Relaxed point defects in In4PSbAs2 (P-42m)

Each is one defect in a periodic cell, named by the atoms that it adds and removes. Nearby atoms may have rearranged, and its site needn't be the most stable one. Unless it was free, the lattice is the bulk crystal's, which may come from another functional.

One interstitial Sb atom (As12In24P6Sb7, charge -3), relaxed in r2SCAN:
49
Lattice="-6.1745 -6.1745 6.1671 -6.1745 6.1745 6.1671 -6.1745 0 -12.3341" pbc="T T T"
In -7.667 1.607 -7.731
Sb -9.463 -3.07 -6.226
P -6.234 0.093 -6.179
Sb -9.36 3.131 -6.16
In -7.638 -1.528 -4.774
In -13.84 -1.394 -4.668
In -13.806 4.635 -4.672
In -10.904 1.412 -4.615
In -4.668 1.426 -4.647
In -11.428 -5.202 -4.253
As -9.142 0.01 -3.207
As -2.997 -0.017 -3.203
As -6.173 -3.071 -3.094
As -12.395 -2.969 -3.15
As -15.403 0.033 -3.074
As -12.392 2.984 -3.115
As -6.122 3.01 -3.135
In -11.294 5.251 -2.137
In -10.785 -1.403 -1.735
In -4.69 -1.405 -1.714
In -13.824 1.498 -1.476
In -7.687 1.514 -1.535
Sb -9.281 -3.097 -0.094
P -12.244 -0.074 -0.119
P -6.156 -0.001 -0.066
Sb -9.454 3.117 -0.118
In -7.659 4.57 1.425
In -13.775 -1.502 1.518
In -7.657 -1.47 1.467
In -10.892 1.428 1.543
In -4.699 1.459 1.483
Sb -14.864 1.061 2.021
As -6.15 -3.019 3.005
As -3.013 0.076 2.978
As -6.166 3.043 3.016
As -9.252 -0.033 3.056
As -14.866 -1.042 4.105
In -7.643 -4.657 4.469
In -4.657 -1.34 4.466
In -10.893 -1.496 4.556
In -7.679 1.502 4.556
In -13.777 1.363 4.703
P -6.3 6.12 5.96
Sb -9.241 -3.085 6.107
P -6.194 0.03 6.074
Sb -9.342 3.109 6.094
P -12.224 -0.044 6.247
In -10.83 1.465 7.755
In -10.9 -1.453 10.674

One interstitial Sb atom (As12In24P6Sb7, charge +2, atomic moments summing to 0.5 μB), loosely relaxed in r2SCAN:
49
Lattice="-6.1745 -6.1745 6.1671 -6.1745 6.1745 6.1671 -6.1745 0 -12.3341" pbc="T T T"
As -9.233 -0.023 -9.255
In -7.603 1.51 -7.823
P -6.023 0.123 -6.332
Sb -9.285 -3.013 -6.154
Sb -9.214 3.062 -6.199
In -10.978 -4.945 -4.803
In -7.481 -1.218 -4.803
In -13.78 -1.387 -4.63
In -10.876 1.484 -4.634
In -4.651 1.472 -4.615
In -13.889 4.628 -4.624
Sb -9.302 -3.078 -3.067
As -12.236 -3.023 -3.132
As -15.428 -0.014 -3.053
As -9.269 0.005 -3.082
As -3.082 -0.031 -3.116
As -6.122 3.033 -3.063
As -12.382 3.056 -3.105
As -6.303 -3.027 -3.045
In -4.75 -1.407 -1.552
In -13.857 1.492 -1.553
In -10.871 4.622 -1.618
In -7.643 1.473 -1.536
In -11.071 -1.21 -1.36
Sb -9.244 -3.013 -0.011
P -6.152 0.056 0.012
Sb -9.295 3.066 0.019
P -12.5 0.136 0.174
In -13.801 -1.579 1.616
In -7.584 -1.393 1.568
In -4.668 1.461 1.581
In -7.641 4.619 1.601
In -10.913 1.526 1.655
As -6.179 -3.084 3.081
As -15.417 -0.085 3.075
As -9.284 -0.013 3.084
As -6.168 3.022 3.084
In -7.667 -4.715 4.557
In -10.802 -1.547 4.616
In -4.762 -1.404 4.596
In -7.676 1.466 4.589
In -4.688 4.626 4.559
In -13.706 1.248 4.8
P -6.277 6.024 6.046
P -6.186 0.061 6.146
Sb -9.338 3.06 6.112
Sb -9.184 -3.117 6.22
P -12.238 -0.147 6.279
In -10.856 1.465 7.777

One interstitial Sb atom (As12In24P6Sb7, charge -2, atomic moments summing to 0.5 μB), loosely relaxed in r2SCAN:
49
Lattice="-6.1745 -6.1745 6.1671 -6.1745 6.1745 6.1671 -6.1745 0 -12.3341" pbc="T T T"
In -7.692 1.596 -7.749
Sb -9.516 -3.056 -6.175
P -6.229 0.072 -6.239
Sb -9.383 3.109 -6.17
In -7.664 -1.499 -4.763
In -4.634 1.368 -4.69
In -10.938 1.435 -4.595
In -11.327 -5.09 -4.38
As -9.179 0.025 -3.187
As -2.977 -0.026 -3.198
As -12.415 -2.977 -3.143
As -6.133 -3.018 -3.129
As -15.419 0.042 -3.06
As -6.054 2.929 -3.121
As -12.417 3.037 -3.092
In -11.159 5.228 -2.125
In -10.819 -1.407 -1.708
In -4.687 -1.366 -1.698
In -13.872 1.516 -1.452
In -7.69 1.508 -1.526
Sb -9.283 -3.102 -0.108
P -12.287 -0.068 -0.072
P -6.17 0.002 -0.05
Sb -9.466 3.135 -0.146
In -7.66 4.566 1.42
In -13.715 -1.673 1.519
In -7.667 -1.481 1.472
In -10.864 1.439 1.532
In -4.704 1.451 1.501
Sb -14.751 0.966 1.952
As -6.165 -3.023 3.02
As -3.033 0.045 2.997
As -6.171 3.047 3.021
As -9.257 -0.036 3.05
As -14.734 -0.981 4.067
In -7.662 -4.643 4.492
In -4.706 -1.339 4.493
In -10.896 -1.489 4.553
In -7.691 1.504 4.553
In -13.685 1.47 4.672
P -6.339 6.107 5.993
Sb -9.265 -3.08 6.124
P -6.224 0.042 6.098
Sb -9.377 3.09 6.08
P -12.242 -0.032 6.234
In -7.694 4.608 7.649
In -7.69 -1.398 7.678
In -10.851 1.463 7.767
In -10.92 -1.443 10.689

One interstitial As atom (As13In24P6Sb6, charge +1), relaxed in r2SCAN:
49
Lattice="-6.1745 -6.1745 6.1671 -6.1745 6.1745 6.1671 -6.1745 0 -12.3341" pbc="T T T"
In -7.722 1.671 -7.936
In -10.811 -1.419 -7.623
P -6.092 0.403 -6.41
Sb -9.306 3.079 -6.169
Sb -9.295 -3.295 -6.085
P -12.346 0.042 -6.149
In -7.74 -0.654 -4.83
In -10.981 1.568 -4.561
In -10.945 -4.898 -4.535
As -12.317 -3.047 -3.234
As -3.135 -0.024 -3.097
As -6.192 3.074 -3.056
As -9.38 0.133 -3.011
As -12.483 3.09 -3.037
In -10.879 -1.583 -1.586
In -4.774 -1.479 -1.59
In -13.869 1.323 -1.607
In -7.669 1.52 -1.497
In -11.019 4.657 -1.474
Sb -9.146 -3.074 -0.019
P -12.32 -0.102 -0.024
P -6.201 -0.018 0.003
Sb -9.35 3.048 0.082
As -12.991 3.163 1.063
In -13.806 -1.525 1.537
In -1.563 -1.524 1.534
In -10.805 -4.586 1.577
In -7.497 -1.566 1.625
In -10.709 1.156 1.619
In -4.742 1.423 1.585
In -7.686 4.629 1.625
As -15.49 -0.184 3.111
As -3.099 -0.02 3.082
As -6.213 3.02 3.102
As -6.061 -3.15 3.204
As -9.152 -0.223 3.181
As -12.23 2.651 3.3
In -7.665 -4.757 4.609
In -7.672 1.435 4.61
In -4.756 4.653 4.593
In -10.91 -1.548 4.685
In -13.935 1.207 4.704
Sb -9.352 3.029 6.137
Sb -9.272 -3.173 6.19
P -6.232 6.088 6.16
P -12.372 -0.11 6.26
In -7.648 -1.468 7.628
In -10.884 1.395 7.766
As -9.283 -0.126 9.21

One interstitial As atom (As13In24P6Sb6, charge +3), loosely relaxed in r2SCAN:
49
Lattice="-6.1745 -6.1745 6.1671 -6.1745 6.1745 6.1671 -6.1745 0 -12.3341" pbc="T T T"
As -9.267 -0.056 -9.219
In -7.686 1.541 -7.808
P -6.075 0.189 -6.296
Sb -9.222 -3.112 -6.104
P -12.368 0.048 -6.14
Sb -9.241 3.118 -6.138
In -11.163 -4.853 -4.842
In -7.503 -1.203 -4.797
In -13.8 -1.44 -4.618
In -10.871 1.481 -4.606
In -4.67 1.538 -4.586
As -8.959 -3.428 -3.281
As -12.285 -3.094 -3.148
As -6.328 -3.15 -3.103
As -3.151 -0.056 -3.128
As -9.226 -0.031 -3.123
As -12.336 3.134 -3.112
As -15.379 -0.009 -3.028
In -10.877 -1.447 -1.565
In -13.741 1.473 -1.572
In -7.649 1.479 -1.579
In -10.89 4.789 -1.613
In -4.798 -1.412 -1.532
Sb -9.291 3.131 -0.062
Sb -9.192 -3.082 -0.034
P -12.299 0.016 -0.039
P -6.204 0.051 0.01
In -1.573 -1.549 1.532
In -13.725 -1.432 1.506
In -10.877 1.469 1.523
In -7.594 -1.442 1.577
In -4.688 1.432 1.582
In -7.66 4.595 1.63
As -15.343 0.157 3.017
As -12.348 -3.054 3.09
As -6.172 -3.103 3.119
As -9.279 -0.009 3.059
As -6.163 3.009 3.096
In -7.712 -4.74 4.537
In -4.679 4.635 4.548
In -10.784 -1.547 4.608
In -7.661 1.446 4.589
In -4.777 -1.426 4.661
In -13.59 1.247 4.968
P -6.319 6 6.014
Sb -9.361 3.037 6.09
Sb -9.207 -3.145 6.213
P -12.164 -0.207 6.369
In -10.817 1.47 7.83

One interstitial As atom (As13In24P6Sb6, charge -1), loosely relaxed in r2SCAN:
49
Lattice="-6.1745 -6.1745 6.1671 -6.1745 6.1745 6.1671 -6.1745 0 -12.3341" pbc="T T T"
P -6.743 0.611 -11.329
In -7.65 -1.558 -10.527
As -9.37 -0.099 -9.111
In -7.765 1.481 -7.702
P -6.29 -0.03 -6.186
Sb -9.444 -3.273 -6.059
Sb -9.356 3.118 -6.11
In -13.734 -1.554 -4.662
In -7.745 -1.562 -4.659
In -4.793 1.462 -4.708
In -10.924 1.436 -4.559
In -10.864 -4.655 -4.041
As -3.177 -0.092 -3.326
As -6.205 -3.065 -3.051
As -9.281 -0.029 -3.089
As -12.385 2.954 -2.939
As -12.398 -2.91 -2.807
In -7.647 1.504 -1.689
In -4.666 -1.469 -1.603
In -13.93 1.361 -1.495
In -10.942 4.63 -1.465
In -10.894 -1.319 -1.403
P -6.145 0.062 -0.16
Sb -9.26 -3.072 -0.005
Sb -9.255 3.004 0.004
P -12.382 0.073 0.139
In -7.632 -1.315 1.398
In -4.606 1.337 1.486
In -7.574 4.654 1.462
In -13.85 -1.455 1.596
In -10.876 1.5 1.681
As -6.14 -2.914 2.81
As -6.154 2.934 2.914
As -12.316 -3.06 3.044
As -9.25 -0.038 3.091
As -15.364 -0.094 3.309
In -7.701 -4.647 4.036
In -4.676 4.529 4.352
In -7.61 1.436 4.556
In -10.767 -1.583 4.671
In -4.796 -1.569 4.672
In -13.738 1.454 4.691
Sb -9.069 -3.291 6.09
Sb -9.137 3.146 6.121
P -12.224 -0.017 6.174
P -6.178 -0.006 6.165
In -10.752 1.501 7.693
As -9.175 -0.098 9.121
As -11.762 0.597 11.365

One interstitial As atom (As13In24P6Sb6, charge -3), relaxed in r2SCAN:
49
Lattice="-6.1745 -6.1745 6.1671 -6.1745 6.1745 6.1671 -6.1745 0 -12.3341" pbc="T T T"
In -7.62 -1.444 -10.754
As -6.174 0.013 -9.251
In -7.657 1.46 -7.752
Sb -9.264 -3.08 -6.183
Sb -9.256 3.089 -6.161
P -6.18 0 -5.942
In -10.896 1.37 -4.655
In -10.866 -4.699 -4.578
In -13.832 -1.376 -4.608
In -7.616 -1.508 -4.525
In -4.718 1.457 -4.519
As -12.353 -2.849 -3.084
As -9.235 -0.002 -3.105
As -3.086 0.005 -3.083
As -12.339 2.838 -3.093
In -10.861 -1.382 -1.57
In -4.685 -1.44 -1.559
In -7.672 1.517 -1.642
In -10.896 4.732 -1.588
In -13.794 1.383 -1.525
Sb -9.292 -3.154 -0.056
P -6.262 -0.002 -0.105
Sb -9.278 3.106 -0.019
P -12.293 -0.006 0.057
In -7.703 -1.48 1.472
In -4.859 1.421 1.515
In -13.721 -1.488 1.592
In -10.87 1.486 1.595
In -7.664 4.739 1.553
As -6.252 -3.063 3.018
As -3.341 0.006 3.041
As -6.234 3.091 3.014
As -12.273 -3.057 3.148
As -15.181 0.007 3.118
As -9.26 -0.019 3.081
As -12.291 3.084 3.149
In -7.628 -4.724 4.523
In -4.802 -1.488 4.561
In -7.657 1.495 4.567
In -10.813 -1.483 4.692
In -13.666 1.419 4.651
P -6.232 -0.005 6.094
Sb -9.227 -3.157 6.221
Sb -9.249 3.106 6.187
P -12.26 -0.003 6.263
In -10.852 1.511 7.81
As -9.28 -0.001 9.27
In -10.901 -1.51 10.69
P -12.335 -0.001 12.111

One interstitial As atom (As13In24P6Sb6, charge +2, atomic moments summing to 0.5 μB), relaxed in r2SCAN:
49
Lattice="-6.1745 -6.1745 6.1671 -6.1745 6.1745 6.1671 -6.1745 0 -12.3341" pbc="T T T"
As -9.294 -0.034 -9.213
In -7.709 1.547 -7.791
P -6.078 0.203 -6.293
Sb -9.201 -3.131 -6.186
P -12.382 0.054 -6.114
Sb -9.261 3.124 -6.137
In -11.167 -4.803 -4.803
In -7.528 -1.191 -4.789
In -13.851 -1.433 -4.609
In -10.892 1.516 -4.583
In -4.672 1.546 -4.567
As -8.747 -3.639 -3.541
As -12.373 -3.088 -3.153
As -9.224 0.034 -3.136
As -3.157 -0.042 -3.097
As -12.363 3.137 -3.085
As -15.409 0.008 -3.029
In -10.756 -1.573 -1.673
In -13.704 1.411 -1.566
In -7.668 1.506 -1.566
In -10.895 4.783 -1.6
In -4.803 -1.41 -1.524
P -12.216 -0.067 -0.096
Sb -9.17 -3.102 0.027
P -6.234 0.044 0.02
Sb -9.295 3.143 -0.034
In -13.691 -1.453 1.471
In -10.865 1.431 1.499
In -1.576 -1.522 1.56
In -7.626 -1.438 1.619
In -4.716 1.441 1.575
In -7.67 4.629 1.642
As -15.313 0.066 3.001
As -12.42 3.017 3.036
As -12.352 -3.055 3.1
As -6.183 -3.086 3.14
As -9.278 0.013 3.096
As -6.177 3.028 3.106
In -7.71 -4.735 4.561
In -10.811 -1.523 4.615
In -7.667 1.472 4.62
In -4.789 -1.412 4.669
In -13.611 1.283 4.943
P -6.314 6.024 6.048
Sb -9.362 3.067 6.123
Sb -9.237 -3.135 6.202
P -12.189 -0.172 6.37
In -10.838 1.491 7.835
In -10.867 -1.518 10.73

One interstitial As atom (As13In24P6Sb6, charge -2, atomic moments summing to 0.6 μB), relaxed in r2SCAN:
49
Lattice="-6.1745 -6.1745 6.1671 -6.1745 6.1745 6.1671 -6.1745 0 -12.3341" pbc="T T T"
As -6.17 0.018 -9.252
In -7.594 1.52 -7.694
Sb -9.232 -3.076 -6.182
Sb -9.284 3.092 -6.16
P -6.193 -0.007 -5.919
In -13.736 4.676 -4.656
In -10.929 -4.645 -4.645
In -13.808 -1.357 -4.645
In -10.877 1.354 -4.643
In -7.627 -1.519 -4.481
In -4.734 1.467 -4.489
As -12.355 -2.83 -3.088
As -9.239 -0.007 -3.066
As -3.086 -0.008 -3.084
As -12.339 2.837 -3.091
In -4.69 -1.463 -1.557
In -7.663 1.508 -1.601
In -10.892 -1.367 -1.532
In -13.809 1.368 -1.535
In -10.955 4.674 -1.512
P -6.22 0 -0.074
Sb -9.326 -3.122 -0.004
Sb -9.29 3.076 0.017
P -12.348 -0.004 0.091
In -7.682 -1.469 1.489
In -4.748 1.432 1.484
In -13.814 -1.483 1.613
In -10.897 1.47 1.621
In -7.657 4.718 1.552
As -6.2 -3.041 3.013
As -3.186 0.021 3.03
As -6.192 3.056 2.984
As -15.336 0.017 3.127
As -9.259 -0.02 3.08
As -12.324 -3.04 3.155
As -12.331 3.045 3.18
In -7.616 -4.707 4.489
In -4.706 -1.478 4.545
In -7.627 1.479 4.539
In -10.837 -1.468 4.673
In -13.779 1.426 4.68
P -6.175 -0.003 6.062
Sb -9.2 -3.119 6.17
P -12.3 0 6.235
Sb -9.233 3.076 6.151
In -10.86 1.507 7.769
As -9.278 0 9.232
In -10.889 -1.516 10.65
P -12.328 -0.004 12.083

One interstitial P atom (As12In24P7Sb6, charge +1), loosely relaxed in r2SCAN:
49
Lattice="-6.1745 -6.1745 6.1671 -6.1745 6.1745 6.1671 -6.1745 0 -12.3341" pbc="T T T"
P -6.24 0.097 -11.968
In -7.809 -1.441 -10.502
In -7.765 1.611 -7.717
P -11.766 4.264 -6.349
P -12.309 0.05 -6.161
Sb -9.317 -3.11 -6.114
P -6.295 0.09 -6.138
Sb -9.385 3.256 -5.97
In -13.762 -1.442 -4.678
In -7.685 -1.466 -4.589
In -4.716 1.466 -4.581
In -10.89 1.435 -4.482
In -10.822 -4.628 -4.36
As -3.049 -0.01 -3.093
As -6.176 3.075 -3.054
As -12.394 -2.994 -3.013
As -9.274 -0.039 -3.02
As -12.417 3.06 -2.988
In -4.695 -1.531 -1.666
In -7.657 1.465 -1.554
In -10.882 -1.466 -1.475
In -11.002 4.735 -1.496
In -13.812 1.442 -1.424
P -6.21 -0.137 -0.12
Sb -9.259 -3.1 0.049
Sb -9.325 3.086 -0.036
P -12.335 -0.016 0.089
In -4.679 1.276 1.319
In -7.694 4.75 1.44
In -7.648 -1.473 1.602
In -10.83 1.445 1.604
In -13.799 -1.378 1.709
As -6.274 2.844 2.665
As -12.358 3.059 3.03
As -6.139 -3.114 3.072
As -9.205 0.025 3.139
As -15.445 0.007 3.245
As -3.236 0.086 3.202
In -7.548 -4.766 4.605
In -10.825 -1.497 4.583
In -13.775 1.513 4.649
In -7.555 1.556 4.621
In -4.756 -1.499 4.652
Sb -9.194 -3.136 6.138
P -12.296 -0.004 6.133
Sb -9.214 3.171 6.154
In -10.86 1.523 7.635
As -9.145 0.102 9.124
In -10.717 -1.758 9.901

One interstitial P atom (As12In24P7Sb6, charge +3), loosely relaxed in r2SCAN:
49
Lattice="-6.1745 -6.1745 6.1671 -6.1745 6.1745 6.1671 -6.1745 0 -12.3341" pbc="T T T"
As -9.283 -0.062 -9.2
In -7.712 1.546 -7.792
P -6.077 0.208 -6.295
Sb -9.182 -3.163 -6.056
P -12.37 0.049 -6.114
Sb -9.252 3.136 -6.132
In -11.22 -4.821 -4.805
In -7.533 -1.151 -4.782
In -13.828 -1.44 -4.609
In -10.881 1.515 -4.596
In -4.67 1.55 -4.57
P -8.795 -3.576 -3.444
As -12.339 -3.092 -3.141
As -3.172 -0.066 -3.119
As -9.227 0.022 -3.126
As -12.354 3.157 -3.107
As -15.381 0.011 -3.022
In -10.772 -1.547 -1.658
In -13.702 1.446 -1.558
In -7.652 1.508 -1.575
In -10.895 4.817 -1.621
In -4.823 -1.412 -1.525
P -12.222 -0.053 -0.114
Sb -9.298 3.155 -0.067
Sb -9.178 -3.085 0.011
P -6.229 0.048 0.019
In -1.595 -1.539 1.53
In -13.684 -1.425 1.464
In -10.883 1.44 1.474
In -7.603 -1.445 1.615
In -4.698 1.428 1.584
In -7.664 4.6 1.638
As -15.278 0.203 2.963
As -12.553 2.96 3.011
As -12.348 -3.039 3.092
As -9.281 0.014 3.068
As -6.163 3.016 3.102
As -6.171 -3.107 3.152
In -7.728 -4.751 4.554
In -10.79 -1.53 4.609
In -7.653 1.45 4.601
In -4.782 -1.431 4.692
In -13.614 1.266 5.011
P -6.321 6.004 6.025
Sb -9.379 3.033 6.09
Sb -9.225 -3.142 6.21
P -12.17 -0.201 6.38
In -10.828 1.475 7.841
In -10.853 -1.523 10.715

One interstitial P atom (As12In24P7Sb6, charge -1), loosely relaxed in r2SCAN:
49
Lattice="-6.1745 -6.1745 6.1671 -6.1745 6.1745 6.1671 -6.1745 0 -12.3341" pbc="T T T"
P -6.708 0.576 -11.393
In -7.664 -1.557 -10.53
As -9.363 -0.084 -9.108
In -7.774 1.5 -7.685
P -6.302 -0.026 -6.175
Sb -9.461 -3.294 -6.071
Sb -9.379 3.146 -6.11
In -13.74 -1.562 -4.664
In -7.764 -1.577 -4.664
In -4.79 1.455 -4.699
In -10.928 1.444 -4.56
In -10.871 -4.669 -4.049
As -3.161 -0.086 -3.315
As -6.206 -3.062 -3.051
As -9.284 -0.027 -3.093
As -12.387 2.963 -2.938
As -12.398 -2.918 -2.811
In -7.646 1.5 -1.684
In -4.668 -1.459 -1.603
In -13.923 1.362 -1.496
In -10.948 4.641 -1.46
In -10.893 -1.323 -1.407
P -6.145 0.065 -0.144
Sb -9.263 -3.077 -0.005
Sb -9.261 3.004 0.001
P -12.383 0.066 0.14
In -7.637 -1.324 1.403
In -4.604 1.358 1.495
In -7.578 4.648 1.459
In -13.853 -1.457 1.605
In -10.877 1.497 1.682
As -6.124 -2.917 2.803
As -6.139 2.965 2.934
As -12.315 -3.063 3.049
As -9.242 -0.031 3.094
As -15.363 -0.09 3.316
In -7.647 -4.667 4.043
In -7.597 1.446 4.555
In -10.757 -1.586 4.669
In -4.791 -1.567 4.667
In -13.73 1.455 4.695
Sb -9.054 -3.303 6.074
Sb -9.14 3.149 6.113
P -12.22 -0.024 6.174
P -6.178 -0.009 6.166
In -10.745 1.498 7.683
As -9.171 -0.088 9.118
In -10.869 -1.567 10.542
P -11.821 0.569 11.396

One interstitial P atom (As12In24P7Sb6, charge -3), relaxed in r2SCAN:
49
Lattice="-6.1745 -6.1745 6.1671 -6.1745 6.1745 6.1671 -6.1745 0 -12.3341" pbc="T T T"
In -7.585 -1.407 -10.714
P -6.174 0.019 -9.253
In -7.62 1.421 -7.787
Sb -9.29 -3.104 -6.155
Sb -9.23 3.065 -6.189
P -6.186 -0.009 -5.947
In -10.886 1.384 -4.657
In -13.828 -1.373 -4.603
In -10.903 -4.74 -4.546
In -7.627 -1.517 -4.528
In -4.72 1.453 -4.526
As -12.352 -2.854 -3.084
As -9.233 0.003 -3.101
As -3.086 0.002 -3.085
As -12.34 2.848 -3.092
In -10.866 -1.377 -1.571
In -7.673 1.52 -1.626
In -10.934 4.77 -1.627
In -4.679 -1.447 -1.55
In -13.803 1.398 -1.522
Sb -9.293 -3.152 -0.056
P -6.256 -0.001 -0.094
Sb -9.302 3.13 -0.045
P -12.298 0 0.055
In -7.702 -1.482 1.48
In -4.846 1.423 1.522
In -7.67 4.729 1.543
In -13.729 -1.497 1.58
In -10.864 1.496 1.586
As -6.248 -3.067 3.022
As -6.232 3.09 3.015
As -12.277 -3.062 3.143
As -15.187 -0.001 3.109
As -9.26 -0.011 3.081
As -3.335 -0.002 3.052
As -12.291 3.085 3.149
In -7.628 -4.728 4.526
In -4.795 -1.498 4.576
In -13.676 1.42 4.642
In -7.661 1.503 4.577
In -10.815 -1.483 4.684
P -6.227 -0.001 6.097
Sb -9.225 -3.153 6.22
Sb -9.227 3.131 6.211
P -12.265 -0.002 6.254
In -10.849 1.515 7.793
As -9.282 0.004 9.268
In -10.89 -1.517 10.694
P -12.332 -0.009 12.114

One interstitial P atom (As12In24P7Sb6, charge +2, atomic moments summing to 0.5 μB), relaxed in r2SCAN:
49
Lattice="-6.1745 -6.1745 6.1671 -6.1745 6.1745 6.1671 -6.1745 0 -12.3341" pbc="T T T"
As -9.297 -0.04 -9.2
In -7.712 1.551 -7.783
P -6.08 0.207 -6.291
Sb -9.175 -3.16 -6.129
P -12.377 0.049 -6.107
Sb -9.262 3.134 -6.131
In -11.171 -4.79 -4.791
In -7.542 -1.18 -4.783
In -13.853 -1.433 -4.603
In -10.896 1.525 -4.581
In -4.678 1.549 -4.563
P -8.668 -3.704 -3.595
As -12.375 -3.091 -3.151
As -3.175 -0.051 -3.092
As -9.222 0.047 -3.137
As -12.364 3.153 -3.088
As -15.405 0.016 -3.025
In -10.717 -1.605 -1.71
In -13.691 1.414 -1.561
In -7.672 1.517 -1.56
In -10.883 4.814 -1.619
In -4.837 -1.43 -1.536
P -12.192 -0.089 -0.13
Sb -9.169 -3.093 0.047
P -6.243 0.041 0.021
Sb -9.303 3.159 -0.038
In -13.675 -1.442 1.457
In -10.872 1.419 1.476
In -1.585 -1.515 1.552
In -7.623 -1.436 1.637
In -4.718 1.434 1.58
In -7.673 4.633 1.647
As -15.272 0.136 2.962
As -12.488 2.971 2.999
As -12.355 -3.047 3.101
As -9.283 0.022 3.097
As -6.178 3.028 3.109
As -6.182 -3.093 3.155
In -7.722 -4.743 4.57
In -10.815 -1.518 4.619
In -7.664 1.47 4.627
In -4.774 -1.433 4.693
In -13.633 1.295 4.963
Sb -9.374 3.065 6.117
P -6.312 6.028 6.053
Sb -9.244 -3.133 6.208
P -12.196 -0.169 6.372
In -10.841 1.49 7.838
In -10.868 -1.513 10.731

One interstitial P atom (As12In24P7Sb6, charge -2, atomic moments summing to 0.6 μB), relaxed in r2SCAN:
49
Lattice="-6.1745 -6.1745 6.1671 -6.1745 6.1745 6.1671 -6.1745 0 -12.3341" pbc="T T T"
P -6.169 0.02 -9.252
In -7.56 1.479 -7.728
Sb -9.259 -3.097 -6.153
Sb -9.26 3.07 -6.187
P -6.194 -0.013 -5.924
In -10.96 -4.685 -4.608
In -13.807 -1.356 -4.638
In -10.87 1.367 -4.648
In -13.707 4.71 -4.613
In -7.633 -1.525 -4.487
In -4.73 1.465 -4.495
As -12.354 -2.836 -3.086
As -9.237 -0.002 -3.067
As -3.085 -0.009 -3.083
As -12.34 2.841 -3.09
In -7.666 1.512 -1.592
In -10.986 4.708 -1.554
In -4.683 -1.469 -1.547
In -10.892 -1.363 -1.536
In -13.82 1.382 -1.529
P -6.216 0.001 -0.068
Sb -9.324 -3.119 -0.007
Sb -9.313 3.099 -0.012
P -12.35 0 0.086
In -7.681 -1.468 1.495
In -4.744 1.435 1.49
In -7.666 4.711 1.542
In -13.816 -1.493 1.599
In -10.89 1.479 1.61
As -6.198 -3.045 3.016
As -3.187 0.014 3.039
As -6.196 3.057 2.986
As -12.324 -3.045 3.149
As -15.336 0.01 3.117
As -9.259 -0.013 3.08
As -12.327 3.048 3.177
In -7.615 -4.709 4.496
In -4.704 -1.489 4.558
In -7.634 1.486 4.551
In -10.839 -1.467 4.666
In -13.782 1.428 4.672
P -6.175 -0.001 6.067
Sb -9.2 -3.115 6.169
P -12.304 0.001 6.228
Sb -9.211 3.101 6.178
In -10.856 1.511 7.757
As -9.282 0.004 9.233
In -10.883 -1.522 10.656
P -12.326 -0.011 12.092

In in place of one Sb atom (As12In25P6Sb5, charge -2), relaxed in r2SCAN:
48
Lattice="-6.1745 -6.1745 6.1671 -6.1745 6.1745 6.1671 -6.1745 0 -12.3341" pbc="T T T"
In -7.635 -1.474 -10.744
In -10.815 -1.498 -7.659
In -7.63 1.482 -7.747
In -9.256 -3.084 -6.171
P -6.155 0.034 -6.158
Sb -9.259 3.082 -6.172
In -10.816 -4.671 -4.688
In -7.695 -1.506 -4.674
In -13.791 -1.468 -4.617
In -10.883 1.483 -4.593
In -4.687 1.49 -4.62
As -12.341 -3.102 -3.102
As -6.169 -3.074 -3.072
As -9.243 0.02 -3.076
As -3.09 0.001 -3.086
As -12.347 3.073 -3.071
As -6.171 3.086 -3.085
In -10.877 -1.473 -1.597
In -4.708 -1.472 -1.554
In -7.661 1.487 -1.558
In -10.896 4.707 -1.555
In -13.875 1.505 -1.49
Sb -9.241 -3.083 -0.03
P -12.322 -0.033 -0.007
P -6.171 0.025 -0.003
Sb -9.279 3.085 0.025
In -13.819 -1.458 1.563
In -7.631 -1.476 1.551
In -10.905 1.453 1.578
In -4.679 1.488 1.55
In -7.645 4.702 1.568
As -6.167 -3.072 3.072
As -15.449 -0.026 3.098
As -9.252 -0.001 3.078
As -3.094 0.022 3.067
As -6.171 3.084 3.077
In -7.61 -4.722 4.582
In -10.87 -1.473 4.595
In -13.808 1.448 4.578
In -7.659 1.49 4.613
Sb -9.234 -3.089 6.136
P -6.186 0.037 6.15
P -12.347 -0.017 6.162
Sb -9.277 3.092 6.193
P -6.193 6.138 6.163
In -10.887 1.448 7.75
As -9.241 -0.025 9.226
In -10.87 -1.459 10.759

In in place of one Sb atom (As12In25P6Sb5, charge -1, atomic moments summing to 0.6 μB), relaxed in r2SCAN:
48
Lattice="-6.1745 -6.1745 6.1671 -6.1745 6.1745 6.1671 -6.1745 0 -12.3341" pbc="T T T"
In -7.679 -1.506 -10.722
As -9.277 0.004 -9.224
In -7.624 1.506 -7.764
In -10.883 -1.414 -7.579
In -9.258 -3.104 -6.168
P -6.104 0.084 -6.207
Sb -9.259 3.079 -6.172
In -10.901 -4.734 -4.754
In -7.632 -1.413 -4.762
In -13.817 -1.45 -4.584
In -10.891 1.508 -4.573
In -4.666 1.514 -4.609
As -12.324 -3.103 -3.134
As -6.203 -3.071 -3.138
As -15.422 0.003 -3.053
As -9.236 0.003 -3.116
As -3.091 -0.005 -3.097
As -6.163 3.082 -3.068
As -12.367 3.074 -3.038
In -10.834 -1.508 -1.617
In -4.737 -1.472 -1.591
In -7.654 1.466 -1.564
In -10.871 4.725 -1.591
In -13.794 1.443 -1.419
Sb -9.197 -3.08 -0.014
P -12.27 -0.087 0.005
P -6.17 0.01 -0.004
Sb -9.281 3.082 -0.006
In -7.649 4.701 1.545
In -13.805 -1.482 1.566
In -7.604 -1.47 1.583
In -10.882 1.446 1.571
In -4.686 1.465 1.558
As -15.441 0.003 3.042
As -6.141 -3.072 3.131
As -9.25 -0.005 3.089
As -6.178 3.08 3.061
In -7.634 -4.729 4.589
In -10.865 -1.473 4.616
In -13.806 1.452 4.563
In -7.674 1.512 4.603
Sb -9.235 -3.092 6.166
P -12.345 -0.002 6.164
P -6.233 0.084 6.201
Sb -9.316 3.095 6.175
P -6.246 6.085 6.152
In -10.885 1.454 7.765
In -10.882 -1.482 10.757
